Relaxed point defects in La4N39Ti26 (P-1)

Each is one defect in a periodic cell, named by the atoms that it adds and removes. Nearby atoms may have rearranged, and its site needn't be the most stable one. Unless it was free, the lattice is the bulk crystal's, which may come from another functional.

One interstitial H atom (HLa8N78Ti52), relaxed in r2SCAN with the lattice free:
139
Lattice="-10.3991 -0.0007 -0.0143 0.0179 -9.013 -8.4004 7.8168 -28.5328 -8.3956" pbc="T T T"
N -0.884 -34.531 -14.88
N 4.317 -34.525 -14.868
N -3.419 -33.077 -14.886
N 1.785 -33.073 -14.878
N -0.814 -31.489 -14.883
N 4.382 -31.491 -14.873
Ti -1.7 -33.008 -13.951
Ti 0.917 -31.57 -13.954
Ti 3.503 -33.009 -13.937
Ti 6.122 -31.57 -13.934
Ti -1.732 -30.04 -13.929
Ti 3.47 -30.037 -13.925
Ti -4.305 -28.511 -13.94
Ti 0.894 -28.512 -13.923
N -2.574 -31.54 -12.654
N 0.021 -33.034 -12.612
N 5.219 -33.032 -12.602
N 2.619 -31.527 -12.637
N 0.016 -30.025 -12.575
N 5.213 -30.034 -12.571
N -2.573 -28.53 -12.609
N 2.607 -28.529 -12.6
N 0.02 -27.03 -12.607
N 5.218 -27.022 -12.602
N -2.572 -25.517 -12.62
N 2.621 -25.53 -12.607
N -5.18 -24.031 -12.616
N 0.021 -24.03 -12.61
Ti -0.814 -31.521 -11.295
Ti 4.397 -31.533 -11.284
Ti 1.756 -30.072 -11.337
Ti 6.899 -30.007 -11.302
Ti -3.482 -27.044 -11.31
Ti 1.775 -26.982 -11.336
Ti -0.83 -25.532 -11.289
Ti 4.381 -25.516 -11.279
Ti -3.44 -24.014 -11.278
Ti 1.748 -23.998 -11.273
Ti -6.05 -22.532 -11.291
Ti -0.853 -22.535 -11.28
Ti -3.432 -21.027 -11.286
Ti 1.768 -21.021 -11.282
Ti -6.056 -19.512 -11.317
Ti -0.857 -19.509 -11.309
Ti -0.922 -28.542 -11.203
Ti 4.34 -28.538 -11.152
N 6.077 -28.528 -10.393
N -4.335 -19.562 -10.352
N -6.936 -17.986 -10.364
N -1.737 -17.987 -10.355
N -4.267 -16.53 -10.353
N -1.743 -30.067 -10.347
N 3.447 -30.09 -10.332
N 0.88 -28.528 -10.335
N -1.739 -26.999 -10.345
N 3.452 -26.973 -10.332
N -4.276 -25.521 -10.347
N 0.935 -25.526 -10.345
N -1.734 -24.073 -10.34
N 3.466 -24.059 -10.337
N -4.335 -22.485 -10.341
N 0.864 -22.487 -10.333
N -1.668 -21.025 -10.341
N 3.53 -21.022 -10.336
N 0.866 -19.56 -10.347
N 0.935 -16.526 -10.346
H 0.834 -28.523 -9.316
La -2.593 -25.593 -8.404
La 2.643 -25.545 -8.399
La -5.19 -21.021 -8.418
La 0.008 -21.003 -8.406
La -2.576 -16.52 -8.421
La 2.626 -16.521 -8.414
La -5.154 -12.001 -8.416
La 0.005 -11.951 -8.408
N -3.506 -21.014 -6.477
N 1.695 -21.015 -6.475
N -0.836 -19.555 -6.471
N 4.364 -19.555 -6.46
N -3.437 -17.983 -6.479
N 1.764 -17.981 -6.476
N -6.104 -16.518 -6.486
N -0.904 -16.519 -6.483
N -3.437 -15.056 -6.487
N 1.765 -15.059 -6.48
N -6.035 -13.481 -6.487
N -0.838 -13.476 -6.481
N -3.5 -12.027 -6.476
N 1.698 -12.023 -6.474
N -6.037 -10.562 -6.507
N -0.837 -10.562 -6.485
N -6.035 -7.459 -6.505
N -0.835 -7.458 -6.482
N -8.66 -9.015 -6.44
N -3.464 -9.014 -6.425
Ti -6.922 -9.004 -5.676
Ti -1.726 -9.004 -5.665
Ti 0.854 -16.511 -5.551
Ti -6.946 -12.007 -5.553
Ti -1.715 -18.031 -5.528
Ti 3.486 -18.033 -5.523
Ti -4.337 -16.511 -5.543
Ti -1.724 -15.001 -5.537
Ti 3.479 -14.999 -5.534
Ti -4.325 -13.521 -5.538
Ti 0.872 -13.521 -5.54
Ti -1.743 -12.009 -5.535
Ti -4.312 -10.495 -5.526
Ti 0.889 -10.493 -5.516
Ti -9.493 -7.543 -5.525
Ti -4.296 -7.544 -5.522
Ti -6.964 -6.028 -5.547
Ti -1.761 -6.027 -5.529
N -7.784 -7.505 -4.254
N -2.596 -13.52 -4.207
N 2.602 -13.52 -4.203
N -5.2 -12.024 -4.211
N -0.001 -12.027 -4.201
N -7.788 -10.525 -4.224
N -2.589 -10.522 -4.213
N -5.192 -9.01 -4.218
N 0.011 -9.012 -4.208
N -2.585 -7.505 -4.244
N -5.2 -5.997 -4.176
N 0.001 -5.998 -4.168
Ti -3.465 -9.033 -2.891
Ti 1.732 -9.029 -2.886
Ti -6.041 -7.516 -2.917
Ti -0.842 -7.508 -2.905
Ti -8.694 -5.977 -2.892
Ti -3.492 -5.983 -2.884
Ti -6.077 -4.56 -2.878
Ti -0.871 -4.544 -2.868
N -6.884 -3.004 -1.953
N -6.957 -6.05 -1.948
N -1.756 -6.052 -1.94
N -4.352 -4.473 -1.945
N 0.848 -4.459 -1.936
N -1.695 -3.01 -1.941
